Relaxed structures from a DFT study of a free-standing (111) film of 5 cation layers cut from monoclinic (P21/c) ZrO2; at -1.5% biaxial strain, bare

They can include metastable forms, forms that only their symmetry keeps from distorting, and reference structures, such as a clean host or a free molecule. Many lattices were held, and may come from another functional. Learned potentials proposed many of the starting structures, and made any amorphous part.

A bulk crystal (ZrO2), relaxed in r2SCAN+rVV10 with the lattice of the film's plane held:
{"group": "P-1", "cell": {"a": 5.088, "b": 5.21, "c": 5.246, "alpha": 90.97, "beta": 98.24, "gamma": 90.99}, "sites": [["O", "2i", 0.0804, 0.8533, 0.8268], ["O", "2i", 0.0808, 0.6456, 0.3276], ["O", "2i", 0.4454, 0.2404, 0.4832], ["O", "2i", 0.4476, 0.2594, 0.9824], ["Zr", "2i", 0.2741, 0.9592, 0.2099], ["Zr", "2i", 0.279, 0.5386, 0.7112]]}

A film (40 O and 20 Zr atoms), relaxed in r2SCAN+rVV10:
60
Lattice="7.2184 0 0 -3.1024 6.6419 0 0 0 27.8" pbc="T T F"
O -1.254 6.072 7.024
O 1.672 5.428 7.276
O -0.413 1.335 7.353
O 3.358 2.106 7.53
Zr 5.064 0.752 8.041
Zr 1.529 1.124 7.994
Zr -0.226 4.847 8.228
Zr 3.073 4.145 8.298
O 1.185 3.26 8.657
O 5.112 4.111 8.717
O 0.052 6.63 9.169
O 2.991 5.958 9.321
O 5.338 1.676 9.853
O 1.015 1.033 10.062
O 3.148 3.422 10.275
O -0.229 4.418 10.476
Zr 5.135 3.435 10.833
Zr 1.269 2.983 10.933
Zr 6.365 0.279 11.096
Zr -0.565 6.481 11.197
O -2.447 5.501 11.55
O 1.393 6.543 11.768
O -0.556 2.248 11.951
O 2.236 1.555 12.234
O 1.745 4 12.671
O 4.533 3.278 12.928
O -0.511 5.583 13.19
O 6.44 0.021 13.378
Zr -2.397 5.217 13.821
Zr 1.447 5.693 13.775
Zr 6.052 2.091 14.024
Zr 2.679 2.565 13.978
O 4.162 1.119 14.421
O 0.792 2.199 14.609
O 2.967 4.504 14.87
O -1.464 3.782 15.128
O -1.953 6.227 15.563
O 0.837 5.534 15.848
O 6.106 1.238 16.031
O 2.728 2.282 16.249
Zr 0.845 1.3 16.601
Zr 4.235 0.861 16.703
Zr -0.987 4.8 16.865
Zr 2.364 4.347 16.965
O 0.51 3.365 17.322
O 4.352 4.365 17.523
O 2.368 0.109 17.736
O 2.159 6.107 17.946
O 4.509 1.828 18.476
O 0.229 1.154 18.63
O 2.388 3.672 19.081
O -0.903 4.526 19.141
Zr 4.427 3.644 19.5
Zr 0.507 2.937 19.57
Zr 1.854 0.021 19.805
Zr 5.536 0.395 19.756
O 4.142 5.679 20.268
O 0.693 6.454 20.446
O 5.826 2.36 20.521
O 1.533 1.713 20.776
